Relaxed structures: amorphous Ga49Zn29In22 oxide

A learned potential made each cell by melting and quenching, and DFT then relaxed it at 0 K.

A cell of the glass, with its volume free (Ga21In9O57Zn12), relaxed in r2SCAN+rVV10:
99
Lattice="10.6903 0 0 0 10.6903 0 0 0 10.6903" pbc="T T T"
O 9.46 3.868 0.101
In 4.939 6.472 0.111
O 2.532 0.392 0.207
Zn 7.727 4.781 0.179
O 10.298 9.985 0.226
O 8.866 6.361 0.455
Ga 3.219 9.352 0.54
O 3.542 3.27 0.573
Zn 0.729 0.711 0.975
O 1.21 4.947 1.033
Zn 3.999 1.307 1.083
O 7.364 10.653 1.126
Zn 6.613 1.795 1.396
Zn 6.03 9.318 1.492
O 9.701 1.39 1.581
O 2.433 8.161 1.717
Ga 9.502 3.138 1.845
O 3.919 5.922 1.816
O 6.394 7.399 1.776
O 7.599 3.42 1.941
Ga 2.063 6.353 1.94
Ga 8.299 7.261 1.993
O 4.327 10.074 2.026
O 0.232 6.944 2.499
O 5.06 2.158 2.623
In 3.682 3.887 2.582
O 1.12 10.296 2.566
Zn 8.588 0.094 2.705
O 9.001 8.828 2.695
Ga 0.155 8.743 2.971
O 8.338 5.93 3.295
Ga 7.178 4.474 3.385
Zn 5.236 6.784 3.373
Zn 3.151 9.084 3.377
O 2.319 2.559 3.52
O 10.04 3.749 3.509
Ga 0.084 5.454 3.635
O 5.377 4.78 3.666
O 2.022 5.415 3.685
O 6.8 0.051 3.938
In 0.988 0.636 4.33
In 4.94 1.006 4.285
O 9.431 0.799 4.383
O 3.893 7.672 4.58
O 3.087 10.576 4.698
O 0.663 9.126 4.758
O 6.513 7.243 5.008
Ga 2.17 3.209 5.245
O 7.515 4.147 5.213
O 10.294 6.129 5.278
Zn 2.635 6.333 5.366
Ga 7.966 10.684 5.355
In 9.316 2.712 5.465
In 8.229 6.29 5.522
Zn 5.51 4.225 5.639
O 4.038 2.86 5.661
O 0.748 2.103 5.767
Ga 5.164 7.377 6.241
O 5.14 0.56 6.347
O 8.513 9.191 6.26
O 1.951 4.662 6.36
O 4.488 5.669 6.42
Ga 3.597 10.187 6.423
O 7.951 1.413 6.518
In 10.563 8.486 6.493
O 1.509 7.168 7.084
O 9.47 3.819 7.223
In 0.147 5.417 7.241
O 4.044 8.615 7.221
Ga 4.214 2.03 7.351
O 9.147 7.015 7.42
O 2.87 0.674 7.66
Zn 3.363 4.973 7.814
O 6.241 7.515 7.914
Ga 7.825 8.486 7.863
Ga 6.986 1.221 8.088
O 5.846 2.67 8.074
O 0.329 9.732 8.177
O 6.554 10.128 8.367
O 3.456 3.256 8.651
Ga 5.21 8.93 8.687
Ga 2.175 7.472 8.797
Ga 1.714 0.175 9.036
In 9.918 2.791 8.957
O 0.608 4.597 9.115
O 8.396 1.387 9.342
O 3.452 6.263 9.285
O 2.575 9.131 9.44
O 8.5 8.879 9.531
O 0.864 1.774 9.649
Ga 10.343 8.711 9.632
Ga 4.979 3.201 9.84
O 0.587 7.178 9.828
Zn 1.977 3.496 10.141
O 5.967 4.759 10.269
Ga 8.586 10.597 10.433
O 5.542 1.582 10.507
O 4.929 8.591 10.479
Ga 10.558 5.582 10.623

A cell of the glass, with its volume free (Ga20In10O57Zn12), relaxed in r2SCAN+rVV10:
99
Lattice="10.5352 0 0 0 10.5352 0 0 0 10.5352" pbc="T T T"
O 9.51 1.723 0.072
O 1.501 10.294 0.225
In 3.143 6.887 0.315
O 0.111 4.777 0.724
O 9.279 7.028 0.679
Ga 3.648 3.438 0.797
O 9.456 9.702 0.761
In 5.131 0.213 1.114
In 7.841 2.359 1.124
O 6.327 8.962 1.105
O 1.479 7.747 1.306
Zn 10.438 0.703 1.501
O 3.711 1.699 1.606
Ga 2.212 9.403 1.733
Zn 6.513 5.349 1.766
In 8.264 8.429 1.901
Zn 0.004 6.501 2.097
O 4.323 6.641 2.071
Ga 0.77 3.873 2.161
O 8.026 4.033 2.323
O 2.585 4.144 2.349
O 5.098 4.101 2.325
O 6.37 1.433 2.437
O 3.881 9.642 2.448
O 0.766 2.155 2.741
O 7.147 6.718 2.899
O 9.002 1.16 2.988
In 5.459 8.148 2.952
O 1.2 10.202 3.075
Ga 3.779 5.29 3.259
In 2.673 1.455 3.395
Ga 5.658 2.789 3.493
O 10.445 4.94 3.524
O 9.871 7.815 3.501
O 7.271 9.069 3.649
Zn 7.45 0.374 3.765
O 2.407 6.488 4.007
Ga 8.602 4.058 4.095
Ga 10.319 1.437 4.33
Ga 0.35 9.074 4.354
O 4.299 2.089 4.535
Zn 8.187 7.277 4.545
O 6.889 3.228 4.828
Ga 1.03 5.604 4.899
O 4.626 5.15 4.959
O 4.902 8.251 4.992
O 1.547 1.494 5.276
O 9.456 2.805 5.315
Ga 3.259 7.547 5.311
O 8.291 5.404 5.385
O 1.806 8.736 5.449
O 9.96 10.368 5.35
O 6.548 0.365 5.538
O 1.946 4.269 5.728
Zn 6.418 5.05 5.812
Ga 6.121 9.166 6.123
O 7.706 8.146 6.211
Ga 4.59 1.75 6.336
In 7.771 1.839 6.32
O 0.239 6.571 6.255
Zn 2.155 10.415 6.42
Ga 3.708 4.816 6.606
O 4.043 0.062 6.714
Ga 1.554 2.753 6.774
O 3.034 6.594 6.905
Zn 9.575 5.162 6.957
O 3.422 2.999 7.259
Zn 10.239 10.495 7.321
O 6.028 2.208 7.473
O 5.483 5.047 7.526
Ga 1.39 7.504 7.501
Ga 8.582 7.84 7.773
O 5.553 8.749 7.849
O 1.268 1.17 7.92
O 0.209 3.779 7.915
O 8.809 1.107 7.961
O 10.278 8.654 8.001
O 2.212 9.115 8.043
O 8.627 6.089 8.331
Ga 3.955 9.475 8.393
Zn 9.426 2.718 8.965
Ga 5.483 1.743 9.146
Ga 6.14 4.567 9.182
O 1.259 6.727 9.243
O 7.949 8.786 9.213
O 4.019 0.592 9.463
Ga 2.143 1.077 9.606
In 1.337 4.605 9.552
O 7.848 3.766 9.712
Zn 8.395 0.066 9.754
In 6.152 7.964 9.766
O 5.174 3.253 10.129
O 4.122 8.484 10.067
O 3.289 5.001 10.222
Zn 8.672 5.51 10.228
In 0.112 8.372 10.151
O 6.689 0.937 10.297
O 2.043 2.749 10.318
O 6.422 5.978 10.384

A cell of the glass, with its volume free (Ga21In9O58Zn13), relaxed in r2SCAN+rVV10:
101
Lattice="10.8179 0 0 0 10.8179 0 0 0 10.8179" pbc="T T T"
O 2.101 0.393 0.021
In 5.41 7.68 0.293
O 3.767 8.975 0.274
Ga 8.548 8.994 0.318
O 0.076 2.809 0.368
Ga 2.169 5.848 0.454
O 8.54 4.114 0.826
O 4.96 0.961 0.89
O 6.807 9.116 0.87
Ga 3.578 10.673 1.021
O 3.943 6.287 1.053
Ga 8.248 5.897 1.18
O 1.509 7.639 1.154
Ga 5.155 4.85 1.34
O 6.489 6.184 1.399
In 1.072 1.456 1.482
Ga 10.679 4.385 1.469
Zn 6.47 0.03 1.55
O 9.687 9.011 1.739
O 1.583 5.004 2.136
Ga 10.783 7.618 2.206
Zn 8.441 2.757 2.443
O 9.658 6.14 2.357
O 7.84 0.895 2.615
O 2.677 1.949 2.734
In 2.833 8.066 2.686
O 2.898 10.155 2.655
O 4.792 4.132 2.941
O 10.09 3.538 3.025
Zn 9.326 10.456 2.961
O 0.046 0.746 3.071
In 2.752 3.904 3.43
O 5.424 10.677 3.4
O 0.897 7.895 3.805
Ga 3.531 0.688 3.896
O 4.363 7.764 3.928
Ga 6.47 1.304 4.015
O 7.336 3.009 4.168
Zn 9.708 4.884 4.276
Zn 5.497 9.196 4.617
O 9.231 9.391 4.607
Ga 0.632 1.465 4.664
Zn 5.604 3.942 4.731
O 4.719 1.902 4.818
O 1.268 3.197 4.925
O 2.112 0.399 5.191
Ga 10.519 8.163 5.203
O 3.423 4.72 5.303
Zn 4.368 6.468 5.317
O 9.536 6.573 5.357
O 6.159 5.694 5.632
Zn 7.643 6.949 5.598
O 7.223 0.794 5.669
O 9.909 1.35 5.716
Ga 8.786 10.633 5.866
O 9.178 4.14 6.011
O 6.625 8.48 5.999
Ga 8.015 2.671 6.096
O 4.443 10.213 6.156
Ga 2.102 3.948 6.399
In 2.44 9.539 6.454
O 6.251 3.112 6.7
O 0.504 8.84 6.714
O 3.562 7.626 6.804
In 5.281 1.267 6.863
O 1.185 5.52 7.051
Ga 10.048 5.31 7.174
Zn 5.922 4.879 7.407
O 8.759 9.925 7.516
Zn 10.484 2.128 7.55
In 5.364 8.955 7.637
O 1.705 2.828 7.826
Ga 2.72 6.347 7.843
O 8.476 1.952 7.887
O 4.014 4.981 7.959
O 9.384 6.819 8.072
O 0.477 0.505 8.235
Ga 10.401 9.728 8.38
O 6.106 10.803 8.396
O 10.089 3.967 8.545
O 3.021 9.802 8.512
O 4.227 2.064 8.726
Ga 7.894 0.37 8.84
In 2.366 1.02 8.844
O 7.269 4.983 8.785
Ga 7.75 6.719 8.954
O 6.136 7.633 9.086
Ga 3.995 3.85 9.406
In 8.341 3.364 9.629
Zn 0.844 3.79 9.618
O 2.497 6.898 9.558
O 0.467 8.687 9.612
Zn 10.56 6.942 9.694
Ga 2.286 8.729 9.932
O 9.08 10.179 9.907
Zn 5.614 1.799 10.159
O 7.493 1.587 10.304
O 2.549 4.136 10.426
O 5.388 3.834 10.625
O 8.615 7.148 10.606
O 0.286 5.506 10.754

A cell of the glass, with its volume free (Ga21In9O57Zn12), relaxed in r2SCAN+rVV10:
99
Lattice="10.7239 0 0 0 10.7239 0 0 0 10.7239" pbc="T T T"
Ga 8.702 0.058 0.031
O 5.367 3.164 0.238
O 2.531 6.137 0.26
O 9.264 1.761 0.458
O 3.86 8.524 0.466
Zn 2.622 10.175 0.47
O 7.05 10.237 0.56
In 3.801 4.472 0.749
Zn 1.332 7.59 0.698
O 9.698 9.33 0.724
Zn 7.453 8.316 0.919
In 9.63 5.701 1.159
O 4.417 0.583 1.252
O 0.228 4.052 1.277
O 5.244 5.898 1.25
Ga 4.402 7.449 1.873
Ga 5.83 10.35 1.906
Ga 9.73 2.555 2.068
O 8.134 6.848 2.081
O 3.056 3.327 2.316
In 6.851 5.148 2.252
O 0.262 7.327 2.288
O 5.859 8.499 2.347
O 2.173 10.374 2.35
Ga 9.91 8.887 2.503
Zn 3.111 1.354 2.584
O 8.674 4.046 2.572
Ga 1.343 3.735 2.764
O 0.58 2.037 3.014
O 8.212 9.38 3.07
O 6.21 3.482 3.287
O 3.424 6.633 3.265
O 6.007 0.48 3.516
O 8.905 1.652 3.706
Zn 1.476 6.707 3.754
Ga 7.283 7.907 3.816
O 10.677 9.842 3.865
O 6.334 6.289 4.098
Ga 1.878 9.761 4.066
Ga 7.861 3.193 4.199
O 0.958 4.883 4.151
O 3.801 1.547 4.492
In 7.751 0.078 4.606
Ga 10.641 1.089 4.631
Ga 5.094 2.859 4.589
Ga 4.573 5.997 4.623
O 3.639 9.292 4.563
Ga 4.86 10.59 4.864
O 8.852 7.553 4.972
O 6.46 9.127 5.14
O 1.404 7.957 5.24
O 8.706 4.398 5.31
O 1.484 0.263 5.407
O 6.745 2.18 5.435
O 4.288 4.329 5.367
Ga 10.592 4.251 5.553
Zn 10.171 8.885 5.66
O 0.315 2.542 5.795
Zn 2.323 1.886 5.902
O 9.364 0.111 5.989
Ga 8.644 6.104 6.083
Zn 3.146 8.324 6.162
O 4.353 6.82 6.281
Zn 6.032 7.86 6.47
O 5.237 0.331 6.616
O 10.368 5.658 6.741
Zn 0.996 6.96 7.03
O 7.318 6.571 7.223
O 2.923 2.834 7.361
In 6.468 1.929 7.501
In 3.995 4.666 7.583
O 0.09 8.611 7.553
Ga 9.673 0.746 7.727
O 3.222 9.228 7.936
O 5.84 3.776 7.988
O 8.493 2.141 8.107
O 2.341 6.158 8.179
Ga 4.868 10.145 8.166
O 0.697 0.987 8.264
Zn 1.465 9.976 8.335
O 5.673 8.511 8.378
Ga 1.911 2.387 8.875
Ga 6.706 7.027 8.903
O 9.033 10.268 9.011
O 5.623 0.794 9.132
O 0.463 3.681 9.058
O 5.155 6.015 9.215
In 3.584 7.511 9.384
In 9.952 8.344 9.467
Ga 1.43 5.202 9.649
In 9.298 3.27 9.652
O 2.915 3.928 9.656
Zn 6.316 4.349 9.753
O 2.842 1.099 9.94
O 8.043 7.533 9.983
O 1.422 8.937 10.052
O 10.703 6.411 10.172
Ga 4.591 1.599 10.43
O 8.082 4.657 10.552

A cell of the glass, with its volume free (Ga21In9O57Zn12), relaxed in r2SCAN+rVV10:
99
Lattice="10.6048 0 0 0 10.6048 0 0 0 10.6048" pbc="T T T"
O 8.743 9.511 0.037
Ga 4.943 1.427 0.084
Zn 5.951 4.411 0.316
O 0.516 4.994 0.264
O 9.89 1.68 0.414
Zn 4.914 7.264 0.528
Zn 6.767 9.848 0.648
O 2.346 3.09 0.677
O 3.705 5.684 0.757
Ga 10.572 6.707 0.827
Ga 10.085 10.441 0.895
In 3.055 9.685 0.996
Ga 8.165 2.338 1.082
Zn 7.603 7.354 1.232
O 5.363 2.772 1.357
O 4.927 0.08 1.455
O 6.231 5.921 1.544
In 0.464 3.281 1.66
O 9.159 6.597 1.936
O 1.232 7.528 1.871
Zn 3.662 3.233 2.21
O 4.068 8.091 2.186
O 6.897 8.779 2.348
O 7.712 1.118 2.37
O 9.084 3.432 2.392
O 9.721 9.688 2.568
In 2.902 6.368 2.654
O 1.504 4.699 2.813
O 1.943 9.957 2.756
Zn 5.771 1.295 2.985
O 0.516 1.749 3.037
Ga 0.584 8.739 3.147
Zn 8.816 5.204 3.163
Ga 5.8 5.63 3.297
O 4.211 4.683 3.44
O 3.521 1.802 3.62
Ga 5.1 8.776 3.593
Ga 7.998 9.6 3.667
Ga 1.942 0.873 3.785
In 9.222 1.869 3.917
O 7.181 4.74 4.062
O 6.12 10.227 4.223
O 5.361 7.062 4.412
Ga 1.271 5.06 4.626
O 10.001 5.277 4.735
O 2.409 6.546 4.684
O 8.762 0.172 4.942
O 5.889 2.317 4.862
O 7.997 8.108 4.893
O 0.354 8.356 4.923
Zn 3.866 3.297 4.954
O 3.807 9.387 4.976
O 1.385 0.466 5.517
Ga 6.68 3.826 5.584
O 2.076 3.818 5.661
In 4.834 0.473 5.765
O 9.996 2.502 5.849
In 9.513 7.135 5.863
In 4.107 6.426 5.988
In 2.022 8.974 6.057
Zn 6.89 8.752 6.315
Zn 10.033 0.303 6.379
Ga 9.726 4.208 6.434
O 5.031 4.538 6.38
Zn 1.654 2.162 6.489
O 7.927 4.645 6.704
O 3.78 2.017 6.754
O 0.001 5.783 7.074
O 6.194 10.317 7.16
O 2.779 7.34 7.276
O 5.454 7.627 7.433
O 0.471 9.569 7.626
O 6.674 2.608 7.731
Ga 4.866 3.186 7.689
O 8.249 7.793 7.666
O 3.168 9.983 7.682
O 8.951 0.555 8.137
Ga 7.126 0.831 8.243
Ga 3.934 8.406 8.288
O 1.25 1.649 8.431
O 9.643 3.811 8.51
Ga 7.715 4.01 8.579
Ga 6.786 7.064 8.637
O 1.981 4.37 8.813
Ga 0.254 5.312 8.847
Ga 1.788 10.439 8.84
In 9.588 8.886 8.898
Zn 9.973 1.948 9.043
O 6.482 5.317 9.076
O 4.383 3.097 9.442
Ga 2.577 2.488 9.469
O 10.346 7.018 9.619
O 6.531 0.754 9.983
O 3.222 0.781 10.078
O 3.667 8.364 10.071
O 6.561 7.951 10.239
O 7.622 3.438 10.39
Ga 2.401 4.869 10.526
O 1.001 9.906 10.492

A cell of the glass, with its volume free (Ga20In10O57Zn12), relaxed in r2SCAN+rVV10:
99
Lattice="10.6446 0 0 0 10.6446 0 0 0 10.6446" pbc="T T T"
Ga 4.016 10.06 0.077
In 7.006 6.544 0.178
O 9.407 1.718 0.69
O 1.64 3.038 0.74
O 10.068 4.533 0.715
Zn 3.077 4.741 0.838
O 0.651 7.125 0.771
O 3.579 8.415 0.865
O 7.048 3.214 1.013
Ga 3.147 1.876 1.075
In 9.844 8.665 1.055
O 4.675 0.469 1.448
O 8.767 6.755 1.412
O 6.462 8.227 1.45
O 4.15 3.367 1.528
O 0.995 9.646 1.595
Ga 1.94 8.029 1.712
O 5.947 5.691 1.786
In 6.677 10.319 1.803
Ga 8.43 2.403 2.119
Ga 5.768 3.91 2.178
O 3.109 6.233 2.197
Ga 9.546 5.28 2.373
Zn 1.05 2.919 2.626
In 4.892 7.375 2.578
O 8.658 9.496 2.59
O 2.387 1.396 2.722
Zn 7.82 7.72 2.87
Zn 0.812 0.227 2.989
O 7.297 1.233 3.047
Zn 4.026 0.204 3.309
O 10.17 1.735 3.33
O 8.626 3.891 3.278
O 0.557 4.714 3.277
O 1.466 7.692 3.524
O 5.37 9.404 3.534
Ga 1.935 5.873 3.598
Zn 8.731 0.248 3.982
O 5.815 3.783 4.025
O 8.646 6.399 4.018
O 5.641 6.861 4.58
O 1.33 10.285 4.797
O 3.933 1.081 4.956
Zn 5.325 2.336 5.083
In 9.886 3.076 5.059
In 7.042 5.121 5.061
O 2.804 5.494 5.115
Zn 6.256 8.793 5.136
Ga 1.641 8.544 5.185
O 8.462 8.999 5.385
Ga 9.3 7.299 5.51
Ga 2.263 0.998 5.683
O 8.828 1.137 5.778
Ga 4.14 6.553 5.85
O 3.389 8.351 5.779
O 0.957 2.196 5.991
O 0.413 7.411 5.998
O 8.105 3.627 6.284
O 10.628 4.649 6.359
Zn 1.479 5.831 6.639
O 8.149 6.352 6.624
O 5.426 5.371 6.748
Ga 9.157 10.177 6.673
O 5.84 1.682 6.804
O 5.963 8.742 7.023
Ga 7.611 1.931 7.113
Zn 4.183 9.58 7.132
O 2.984 0.46 7.38
O 0.109 9.685 7.352
Zn 1.213 3.33 7.534
O 3.1 3.475 7.614
O 3.138 6.342 7.571
In 9.162 4.871 7.888
In 6.517 6.806 7.876
O 7.96 0.01 8
Zn 4.29 1.985 7.99
Ga 4.227 4.799 8.287
Ga 0.017 8.385 8.703
In 1.462 0.164 8.821
O 10.302 6.621 8.775
O 8.097 2.429 8.871
O 0.17 4.082 9.008
Ga 6.706 9.59 8.985
O 10.611 1.478 9.094
O 1.827 8.765 9.134
O 5.137 3.353 9.214
O 4.799 9.427 9.185
O 7.554 5.127 9.274
O 7.477 7.95 9.304
O 5.083 6.255 9.434
In 3.324 7.386 9.465
Ga 8.875 0.729 9.732
Ga 6.861 3.439 9.813
O 9.787 9.584 9.882
O 2.36 5.583 9.996
O 2.957 0.829 10.172
Ga 0.477 5.665 10.21
O 7.188 0.066 10.442
Ga 10.641 2.872 10.458
